Relaxed surfaces of NbBO4 (I41/amd)

Miller indices refer to the conventional cell with roughly a = 6.2 Å, c = 5.5 Å. A slab's termination, or an adsorbate's site, needn't be the most stable one. Unless it was free, the lattice is the bulk crystal's, which may come from another functional.

A (112) slab (10 B, 10 Nb and 40 O atoms), relaxed in r2SCAN+rVV10:
60
Lattice="5.1823 0 0 0 8.8046 0 0 0 26.2635" pbc="T T F"
O 1.626 4.138 7.42
O 4.217 4.666 7.42
O 4.386 1.923 8.025
O 1.795 6.882 8.025
Nb 3.161 3.444 8.439
Nb 0.57 5.36 8.439
B 0.249 1.429 8.721
B 2.84 7.375 8.721
O 1.551 1.907 8.816
O 4.142 6.898 8.816
O 0.174 0.394 9.68
O 4.678 4.109 9.67
O 2.087 4.695 9.67
O 2.765 8.411 9.68
O 3.307 2.496 10.4
O 0.715 6.309 10.4
Nb 1.897 1.117 10.78
B 4.458 3.291 10.842
B 1.867 5.514 10.842
Nb 4.488 7.687 10.78
O 0.463 2.503 11.224
O 3.054 6.302 11.224
O 3.478 0.3 11.885
O 0.887 8.505 11.885
O 4.283 4.055 12.066
O 1.692 4.749 12.066
O 2.157 1.867 12.726
O 4.748 6.937 12.726
B 3.326 1.079 13.132
Nb 0.735 3.289 13.132
Nb 3.326 5.515 13.132
B 0.735 7.726 13.132
O 4.496 1.867 13.537
O 1.905 6.937 13.537
O 2.37 4.055 14.197
O 4.961 4.749 14.197
O 3.174 0.3 14.378
O 0.583 8.505 14.378
O 1.007 2.503 15.04
O 3.598 6.302 15.04
B 2.195 3.291 15.421
B 4.786 5.514 15.421
Nb 4.756 1.117 15.483
Nb 2.165 7.687 15.483
O 3.346 2.496 15.864
O 0.755 6.309 15.864
O 1.296 0.394 16.583
O 1.975 4.109 16.593
O 4.566 4.695 16.593
O 3.888 8.411 16.583
O 5.102 1.907 17.448
O 2.511 6.898 17.448
B 1.222 1.429 17.543
B 3.813 7.375 17.543
Nb 3.492 3.444 17.825
Nb 0.901 5.36 17.825
O 2.267 1.923 18.239
O 4.858 6.882 18.239
O 5.027 4.138 18.843
O 2.436 4.666 18.843
